Relaxed crystal structures

BiSb3Te6 (R-3m), relaxed in r2SCAN+D4:
{"group": "R-3m", "cell": {"a": 8.637, "c": 31.316}, "sites": [["Bi", "6c", 0, 0, 0.398], ["Sb", "18h", 0.1659, 0.8341, 0.9366], ["Te", "3a", 0, 0, 0], ["Te", "6c", 0, 0, 0.217], ["Te", "9e", 0.5, 0, 0], ["Te", "18h", 0.162, 0.838, 0.1183]]}

Bi2GeTe4 (R-3m), relaxed in optB88-vdW:
{"group": "R-3m", "cell": {"a": 4.394, "c": 41.816}, "sites": [["Bi", "6c", 0, 0, 0.4237], ["Ge", "3a", 0, 0, 0], ["Te", "6c", 0, 0, 0.1324], ["Te", "6c", 0, 0, 0.2933]]}
